Relaxed structures: amorphous Ge31Ga11Se58

A learned potential made each cell by melting and quenching, and DFT then relaxed it at 0 K.

A cell of the glass, with its volume free (Ga10Ge30Se56), relaxed in r2SCAN+rVV10:
96
Lattice="13.8357 0 0 0 13.8357 0 0 0 13.8357" pbc="T T T"
Ge 3.061 1.293 0.05
Ge 12.816 0.946 0.331
Se 6.847 4.267 0.34
Ge 4.541 10.062 0.307
Ga 5.087 6.171 0.524
Se 2.914 12.818 0.591
Ge 0.533 8.721 0.663
Se 9.868 9.599 0.916
Se 12.634 6.862 0.962
Se 12.128 3.362 1.145
Ge 7.856 7.913 1.428
Ge 5.989 1.202 1.9
Se 3.702 2.358 2.021
Se 10.377 13.491 2.018
Ge 6.976 11.65 2.271
Se 2.009 7.56 2.381
Ga 9.37 11.402 2.5
Se 0.163 0.564 2.631
Se 13.413 10.242 2.594
Ge 6.971 4.614 2.749
Se 9.203 5.291 2.888
Se 5.117 6.06 2.934
Ge 11.272 8.6 2.863
Se 6.3 9.369 2.962
Ga 13.117 2.791 3.305
Se 5.592 13.146 3.465
Ge 11.887 0.046 3.779
Ge 1.412 9.248 3.882
Se 6.671 2.622 3.977
Se 3.091 10.974 4.194
Se 1.053 3.989 4.388
Se 9.924 10.298 4.573
Se 11.309 2.122 4.738
Se 11.711 6.008 4.665
Ge 4.157 3.236 4.761
Ga 7.799 9.235 4.861
Ge 9.486 5.031 5.324
Se 12.404 12.18 5.327
Ge 13.454 5.055 5.898
Se 3.757 1.133 5.992
Se 4.528 7.741 6.135
Se 0.649 8.876 6.107
Ge 4.231 10.096 6.112
Se 8.228 7.237 6.152
Se 6.553 10.958 6.223
Se 8.677 13.6 6.425
Se 0.635 0.741 6.9
Ge 7.532 1.889 6.913
Se 5.024 4.549 7.019
Ge 0.932 6.718 7.047
Ge 10.532 7.982 7.019
Ge 12.441 13.425 7.366
Se 12.494 3.873 7.803
Ga 4.237 2.393 7.915
Ge 2.96 5.444 7.972
Ge 10.12 0.262 8.244
Se 9.921 10.185 8.242
Ga 7.522 10.299 8.418
Se 3.548 10.441 8.374
Ge 4.626 8.308 8.503
Ga 0.318 2.263 8.648
Se 9.459 2.61 8.56
Se 13.02 11.586 8.793
Se 5.981 1.06 8.906
Se 10.023 6.42 9.055
Se 0.079 7.441 9.118
Se 2.414 3.385 9.333
Ga 12.303 5.744 9.421
Se 6.747 8.304 9.452
Se 3.652 6.671 9.877
Ga 7.626 2.292 10.196
Se 7.079 11.963 10.159
Se 2.378 13.356 10.328
Se 12.692 1.303 10.35
Ge 9.811 8.685 10.428
Ge 0.021 13.051 10.421
Ge 9.205 13.152 10.462
Se 6.899 4.512 10.834
Se 12.116 8.737 11.444
Se 12.312 4.713 11.692
Se 3.435 9.995 11.906
Se 10.252 11.684 11.945
Se 8.577 1.039 11.957
Ge 8.058 10.452 12.09
Se 4.766 1.389 12.237
Ga 5.095 3.698 12.344
Ge 2.262 11.987 12.29
Se 13.712 11.898 12.487
Ge 8.897 4.328 12.568
Ge 11.593 6.827 12.676
Se 9.222 6.766 12.776
Se 1.017 2 12.887
Se 3.391 5.189 13.015
Se 6.083 8.119 13.35
Ge 0.292 4.378 13.768
Se 6.416 11.821 13.761

A cell of the glass, with its volume free (Ga12Ge31Se58), relaxed in r2SCAN+rVV10:
101
Lattice="13.9921 0 0 0 13.9921 0 0 0 13.9921" pbc="T T T"
Ge 5.812 0.002 0.229
Ge 9.104 6.873 0.431
Se 8.834 9.361 0.379
Se 7.875 12.84 0.442
Se 3.56 8.984 0.544
Ge 5.583 10.493 0.468
Ge 11.194 3.008 0.622
Ge 0.557 10.299 0.556
Ga 1.723 5.03 0.797
Ge 2.352 13.524 0.867
Se 12.907 0.996 1.033
Ge 4.139 2.752 0.978
Se 12.053 11.46 1.164
Se 8.702 2.896 1.365
Ge 12.493 6.672 1.486
Se 0.959 7.073 1.874
Se 4.94 0.669 2.305
Se 1.981 3.222 2.418
Ge 3.315 9.759 2.738
Se 5.288 4.968 2.802
Se 1.374 11.055 2.837
Se 11.767 3.949 2.879
Se 8.808 6.671 2.859
Ge 7.933 1.097 3.103
Se 5.201 11.253 3.131
Se 12.241 8.568 3.183
Se 10.417 0.28 3.351
Se 9.088 10.828 3.553
Ge 9.933 8.541 3.847
Ge 3.306 4.51 4.127
Ge 5.821 6.883 4.18
Ge 6.875 9.743 4.33
Ge 10.715 2.45 4.397
Ge 1.441 6.673 4.454
Se 3.461 8.201 4.561
Se 12.525 11.737 4.594
Se 1.189 0.341 4.85
Se 8.41 3.097 4.851
Ge 13.815 3.942 5.228
Se 4.337 2.476 5.334
Ge 10.311 12.622 5.328
Ge 13.443 8.128 5.398
Ge 10.228 5.583 5.849
Ge 0.068 12.715 6.138
Se 9.709 8.12 6.175
Se 12.104 2.388 6.253
Se 12.694 6.001 6.341
Ge 6.764 11.305 6.336
Se 6.57 13.713 6.379
Se 6.039 5.998 6.478
Ga 2.479 1.347 6.574
Se 1.604 10.907 6.55
Ge 11.844 9.686 6.753
Ge 4.987 3.998 7.119
Ga 8.487 2.997 7.39
Se 1.003 3.133 7.475
Se 2.202 6.895 7.829
Se 5.02 10.455 7.856
Se 9.82 1.025 8.069
Ge 2.751 4.625 8.123
Se 9.548 4.981 8.091
Se 8.573 11.157 8.121
Ga 3.077 12.013 8.243
Ge 8.028 13.58 8.236
Se 13.144 12.96 8.289
Se 3.33 0.322 8.509
Se 6.365 2.68 8.491
Ga 0.386 10.9 8.813
Se 12.909 9.003 9.1
Ga 0.43 7.103 9.516
Ga 6.519 11.084 9.64
Se 12.783 5.371 9.738
Se 5.307 6.386 10.241
Se 2.301 10.895 10.179
Se 6.818 13.392 10.372
Se 2.632 3.915 10.467
Se 9.053 7.431 10.817
Ga 0.136 3.851 10.877
Se 13.546 1.58 11.029
Se 8.545 4.144 11.434
Ge 3.287 5.992 11.534
Se 10.157 11.171 11.534
Se 1.58 7.566 11.608
Se 6.133 9.768 11.556
Ge 7.167 6.038 11.693
Se 9.978 1.106 12.044
Ga 8.415 9.462 11.959
Ga 8.688 13.159 12.165
Ge 10.684 6.053 12.307
Se 5.91 1.801 12.687
Ga 8.193 2.365 13.056
Se 12.294 8.146 13.059
Se 0.862 12.389 13.086
Se 2.623 1.513 13.252
Ga 0.26 1.988 13.272
Ge 12.479 13.216 13.284
Se 13.878 4.428 13.358
Se 4.247 12.398 13.403
Ge 11.018 10.05 13.618
Se 3.841 5.333 13.697
Se 6.757 6.606 13.939

A cell of the glass, with its volume free (Ga10Ge30Se56), relaxed in r2SCAN+rVV10:
96
Lattice="13.7166 0 0 0 13.7166 0 0 0 13.7166" pbc="T T T"
Ge 0.731 1.089 0.009
Ge 10.826 8.054 0.133
Se 4.804 10.959 0.238
Ge 7.25 6.368 0.481
Ga 7.865 12.993 0.475
Se 11.776 3.859 0.664
Se 9.366 1.104 0.898
Ga 7.304 2.282 0.945
Se 13.019 7.421 0.984
Ga 3.749 7.585 1.148
Se 1.687 12.956 1.161
Se 8.645 10.874 1.31
Se 2.722 5.476 1.353
Se 5.91 0.287 1.739
Ge 13.411 2.54 1.764
Se 9.475 6.835 1.755
Se 6.454 4.176 2.137
Se 12.198 11.02 2.091
Ge 6.172 10.329 2.206
Se 5.891 7.788 2.293
Se 2.421 9.356 2.303
Ge 11.652 5.6 2.45
Ga 13.663 9.179 2.568
Ge 13.676 12.673 2.805
Se 12.129 0.834 2.997
Se 2.917 1.853 3.25
Ge 1.236 3.5 3.536
Ge 2.247 5.787 3.677
Ge 6.671 13.644 3.999
Ga 7.604 3.84 4.149
Se 8.968 13.03 4.139
Se 9.976 3.562 4.162
Se 8.353 9.279 4.517
Ge 2.348 8.218 4.609
Se 4.921 12.197 4.572
Ga 4.19 2.904 4.942
Se 0.035 8.913 4.909
Se 0.785 12.637 5.039
Se 4.186 5.253 5.064
Se 11.396 6.905 5.342
Ga 13.006 0.729 5.388
Se 6.469 1.952 5.351
Se 13.557 3.11 5.594
Ge 8.83 11.242 5.724
Ge 9.906 5.147 5.949
Se 7.518 5.492 6.044
Se 11.183 10.758 6.31
Ga 7.551 8.031 6.379
Se 5.228 8.658 6.683
Ga 5.514 11.127 6.661
Se 11.192 0.685 6.95
Se 3.261 2.095 7.075
Ge 10.998 8.365 7.206
Ge 1.416 3.512 7.477
Se 1.353 5.862 7.488
Se 7.602 11.765 7.626
Se 3.565 12.13 7.6
Se 10.846 4.296 7.921
Ge 11.658 12.45 8.14
Se 8.967 8.021 8.317
Se 0.243 12.214 8.647
Ge 5.282 3.073 8.721
Se 12.834 8.49 8.677
Se 8.056 1.489 8.959
Ge 4.922 7.971 9.17
Ge 9.07 3.559 9.323
Ge 13.365 6.09 9.292
Se 2.491 8.831 9.312
Se 0.537 2.485 9.459
Ge 3.445 10.998 9.623
Se 4.376 0.97 9.987
Se 7.639 5.303 10.001
Se 5.68 10.248 10.141
Se 10.406 12.387 10.088
Se 3.879 4.531 10.166
Ge 2.662 2.602 10.606
Ge 10.918 9.962 10.642
Ge 0.2 12.19 11.046
Se 10.399 3.256 11.294
Se 1.129 6.333 11.341
Ge 8.6 1.104 11.458
Se 2.547 12.078 11.573
Ge 12.663 4.955 11.659
Se 10.911 6.801 11.737
Ge 1.984 8.599 11.876
Se 13.05 10.212 11.943
Se 7.061 12.75 11.906
Se 12.865 0.412 12.069
Ge 8.909 5.119 12.134
Se 7.822 8.365 12.337
Ge 5.113 0.639 12.417
Se 6.647 2.685 12.379
Se 4.276 7.376 12.475
Ga 5.619 9.383 12.465
Ge 9.515 10.04 12.903
Se 2.425 2.598 12.97

A cell of the glass, with its volume free (Ga12Ge32Se60), relaxed in r2SCAN+rVV10:
104
Lattice="14.1705 0 0 0 14.1705 0 0 0 14.1705" pbc="T T T"
Se 11.38 3.928 0.173
Se 0.554 5.487 0.248
Ga 12.355 6.226 0.222
Ge 3.652 0.824 0.268
Se 13.416 11.781 0.388
Se 5.965 0.299 0.618
Se 2.542 12.912 0.634
Ga 13.663 3.29 0.868
Ge 7.895 5.066 0.933
Se 5.627 5.751 1.097
Ge 13.553 13.883 1.429
Ge 11.155 11.584 1.542
Se 0.787 8.88 1.725
Se 11.363 7.587 1.901
Se 4.125 9.076 1.916
Se 7.933 8.881 2.03
Se 11.238 14.124 1.986
Se 3.227 2.256 2.163
Ge 5.999 7.645 2.475
Ge 8.796 2.436 2.693
Se 9.055 4.921 2.91
Ga 5.991 0.305 3.007
Se 2.689 5.504 3.12
Ge 13.09 8.666 3.139
Ge 2.377 7.926 3.222
Se 13.561 3.201 3.257
Se 7.972 12.996 3.337
Ge 1.331 1.773 3.501
Se 0.602 13.703 3.514
Se 6.402 2.604 3.624
Se 12.384 10.879 3.772
Ge 6.086 11.238 3.869
Se 4.363 13.182 4.272
Ge 11.992 0.686 4.632
Se 5.804 7.376 4.801
Se 9.852 2.164 4.915
Ge 4.335 5.333 5.05
Se 13.602 7.497 5.146
Ga 8.775 0.014 5.3
Ge 1.043 4.865 5.28
Ge 10.279 10.626 5.347
Se 2.283 2.471 5.579
Ga 1.717 8.249 5.565
Se 9.456 7.072 5.751
Ge 5.608 2.762 6.044
Se 2.542 10.386 6.175
Se 10.674 13.032 6.165
Se 6.519 10.834 6.382
Ga 5.441 13.01 6.472
Se 2.703 6.322 6.742
Se 7.057 0.585 6.878
Se 12.61 2.107 6.945
Ge 4.555 9.092 6.964
Se 14.109 12.577 6.975
Se 7.455 4.221 7.307
Se 11.627 9.972 7.296
Ge 7.632 6.907 7.382
Ge 0.586 3.165 7.535
Ge 10.819 7.81 7.533
Se 12.427 6.176 8.231
Ge 13.388 0.224 8.286
Se 3.959 13.197 8.284
Ge 1.548 11.488 8.548
Se 3.893 3.439 9.01
Se 1.142 1.384 9.126
Ge 6.158 3.837 9.3
Se 0.083 9.396 9.404
Se 9.305 7.718 9.455
Se 4.248 9.309 9.556
Ge 8.366 14.027 9.611
Ge 11.232 14.158 9.578
Se 7.451 11.295 9.708
Ga 5.049 11.614 9.715
Ga 11.095 6.244 10.167
Ge 4.224 1.352 10.525
Se 11.324 11.859 10.514
Se 6.929 1.981 10.559
Se 10.018 4.066 10.584
Ga 2.049 8.794 10.582
Se 6.444 5.778 10.725
Se 13.862 3.75 10.993
Se 2.264 6.407 10.968
Se 0.746 12.787 11.065
Ge 13.467 10.784 11.465
Se 12.132 0.802 11.753
Se 4.637 12.651 11.873
Ge 8.155 4.785 11.975
Ge 0.245 5.776 11.97
Ga 11.797 3.163 12.076
Se 12.456 7.25 12.095
Ge 7.737 11.561 12.133
Se 8.585 13.832 12.192
Ga 2.406 12.059 12.59
Se 3.413 2.381 12.681
Se 5.758 8.946 12.659
Se 9.481 10.021 12.718
Ge 10.901 12.958 12.799
Se 2.09 9.645 12.867
Se 9.029 6.511 13.483
Se 7.619 3.192 13.632
Ge 5.784 11.404 13.741
Ge 3.761 7.843 13.753
Ga 7.844 8.698 13.815
Se 0.285 1.307 14.081

A cell of the glass, with its volume free (Ga10Ge30Se56), relaxed in r2SCAN+rVV10:
96
Lattice="13.7034 0 0 0 13.7034 0 0 0 13.7034" pbc="T T T"
Se 1.528 13.699 0.226
Se 11.554 13.482 0.286
Ga 9.496 1.089 0.471
Se 4.097 6.991 0.523
Ga 11.066 7.433 0.797
Se 10.164 3.354 0.949
Se 2 3.791 0.917
Ge 13.531 1.588 1.084
Se 11.421 9.816 1.091
Se 5.95 3.453 1.632
Ge 4.28 10.3 1.852
Ge 3.676 2.277 1.959
Se 1.583 10.659 1.963
Se 8.066 0.044 2.203
Se 7.38 9.579 2.165
Ge 2.296 12.984 2.35
Se 4.597 12.676 2.557
Ge 9.698 9.523 2.657
Se 0.535 7.365 2.913
Se 10.183 7.107 3.143
Ge 10.581 2.871 3.18
Ge 6.727 1.874 3.545
Se 12.618 4.17 3.727
Se 11.409 0.799 3.874
Ge 3.356 6.602 3.9
Se 0.959 0.242 4.045
Se 3.167 3.75 3.955
Se 5.882 6.074 4.035
Ge 1.347 9.352 3.991
Se 8.577 3.678 4.232
Ga 12.357 6.693 4.22
Ga 9.269 13.521 4.278
Se 10.116 11.116 4.582
Se 3.637 9.145 4.733
Ga 2.159 1.94 5.235
Ge 5.404 3.857 5.223
Ge 6.288 8.094 5.43
Se 13.403 10.087 5.448
Se 6.54 11.286 5.857
Se 8.709 7.987 6.108
Ge 12.694 4.089 6.165
Se 8.139 0.408 6.315
Se 4.181 1.313 6.267
Se 2.318 6.124 6.314
Ge 8.624 10.299 6.358
Ga 8.689 2.704 6.483
Se 12.388 6.395 6.586
Se 3.058 11.838 6.83
Se 0.879 2.964 7.014
Se 11.058 2.591 7.093
Ge 4.354 5.062 7.133
Ge 3.236 8.309 7.231
Ga 0.904 10.866 7.402
Se 5.487 7.139 7.649
Se 13.345 12.962 7.821
Se 7.521 4.181 7.932
Ga 5.303 11.518 7.962
Ge 3.2 0.255 8.177
Se 9.765 10.56 8.508
Ge 9.512 5.65 8.653
Se 0.637 9.092 8.952
Ga 11.452 12.222 9.123
Se 3.774 3.958 9.175
Se 5.299 13.569 9.263
Ge 11.848 2.634 9.527
Se 5.999 9.893 9.512
Ge 1.041 0.289 9.757
Se 7.866 7.123 9.779
Ge 5.918 2.884 9.947
Se 0.231 5.088 9.982
Se 10.496 0.487 10.193
Ge 7.7 11.506 10.156
Se 11.533 7.772 10.456
Se 3.925 7.33 10.675
Se 10.219 4.151 10.795
Se 2.299 12.136 10.776
Ge 1.079 2.981 10.902
Ge 0.71 10.415 10.895
Ge 9.336 7.943 11.345
Se 12.163 11.187 11.255
Ge 12.064 5.648 11.39
Ge 12.471 0.11 11.721
Se 6.539 4.718 11.852
Se 4.307 1.722 12.13
Se 8.762 10.182 12.074
Ge 4.332 5.592 12.243
Se 7.97 1.066 12.357
Se 12.983 2.556 12.433
Ge 2.882 3.597 12.449
Ge 3.401 8.621 12.604
Se 1.02 8.886 12.683
Se 4.56 10.643 13.032
Ga 6.356 2.598 13.136
Se 8.974 6.812 13.424
Ge 6.968 8.768 13.497
Se 12.736 5.922 13.665

A cell of the glass, with its volume free (Ga12Ge32Se60), relaxed in r2SCAN+rVV10:
104
Lattice="14.2518 0 0 0 14.2518 0 0 0 14.2518" pbc="T T T"
Ge 10.836 4.654 0.103
Ge 4.002 6.399 0.149
Se 13.64 7.596 0.121
Se 2.186 4.809 0.214
Se 6.928 9.02 0.232
Se 3.143 8.687 0.288
Se 8.452 4.525 0.566
Ga 14.175 13.694 1.427
Se 8.552 0.719 1.47
Ge 12.532 5.99 1.569
Se 0.373 1.871 1.659
Ga 11.333 9.786 1.94
Ga 12.169 1.78 2.045
Se 5.331 6.02 2.028
Se 9.262 11.187 2.036
Se 1.424 11.952 1.979
Se 10.607 7.374 2.296
Ga 7.067 10.139 2.405
Se 5.472 11.922 2.357
Se 12.011 13.679 2.525
Se 11.212 3.57 3.323
Se 1.631 6.611 3.361
Ge 13.892 4.694 3.481
Ga 8.104 1.637 3.646
Se 3.423 3.108 3.714
Ge 3.678 5.454 3.662
Se 12.796 9.8 3.827
Se 7.362 3.881 4.082
Se 6.894 8.749 4.273
Ge 1.53 12.196 4.352
Ga 11.643 7.834 4.546
Ge 4.625 11.733 4.536
Se 6.231 0.536 4.708
Ge 5.46 2.738 4.944
Se 2.758 10.112 4.927
Se 9.838 0.515 5.022
Se 3.314 13.646 4.966
Ge 9.846 10.455 5.131
Se 12.981 6.025 5.432
Ga 11.095 2.523 5.497
Se 4.785 6.443 5.5
Se 14.043 12.859 5.724
Ge 1.081 7.101 5.849
Ge 6.285 10.448 5.802
Se 9.814 8.048 6.125
Se 13.306 2.237 6.33
Se 8.059 11.86 6.349
Ge 13.495 10.658 6.909
Se 11.174 11.533 6.906
Se 9.455 3.552 7.043
Ge 8.475 1.09 7.104
Se 1.61 4.97 7.06
Se 4.942 2.929 7.25
Ge 3.947 5.099 7.263
Ga 3.294 10.202 7.402
Se 5.479 9.339 7.672
Ge 13.013 0.064 7.948
Ge 11.187 8.61 8.246
Ge 13.485 3.4 8.636
Se 1.672 8.999 8.638
Se 10.449 0.412 8.71
Ge 9.261 11.586 8.734
Se 3.09 12.374 8.672
Ge 11.002 2.741 8.79
Se 11.01 6.06 9.144
Se 4.908 6.292 9.053
Se 13.43 11.78 9.225
Se 9.096 9.222 9.498
Se 6.879 12.894 9.57
Se 14.007 1.3 9.8
Ge 1.326 11.055 9.792
Se 6.616 2.561 10.315
Ga 4.767 12.19 10.536
Ge 8.927 5.458 10.59
Se 2.813 3.281 10.916
Ga 3.819 5.417 10.956
Se 12.816 8.873 10.97
Se 10.099 3.223 11.079
Ge 12.094 6.685 11.189
Se 1.844 7.073 11.233
Se 5.029 9.866 11.337
Se 10.482 12.376 11.327
Ge 8.304 13.467 11.431
Ga 4.708 2.085 11.648
Ge 8.277 1.748 11.747
Se 13.466 4.782 11.812
Ge 10.48 9.824 11.848
Se 3.782 14.018 11.906
Ga 2.826 9.102 12.142
Se 1.427 11.013 12.134
Se 5.446 6.076 12.597
Se 10.187 6.476 12.661
Ge 0.721 6.091 13.126
Se 13.6 13.704 13.289
Ge 13.939 1.964 13.357
Se 7.112 12.725 13.402
Ge 8.698 10.741 13.85
Ge 4.984 10.504 13.874
Se 11.434 2.267 13.973
Se 5.367 2.276 14.087
Ge 7.827 2.312 14.159
Se 12.199 10.685 14.156
Ge 11.247 13.027 14.227
Ge 4.894 13.951 14.178
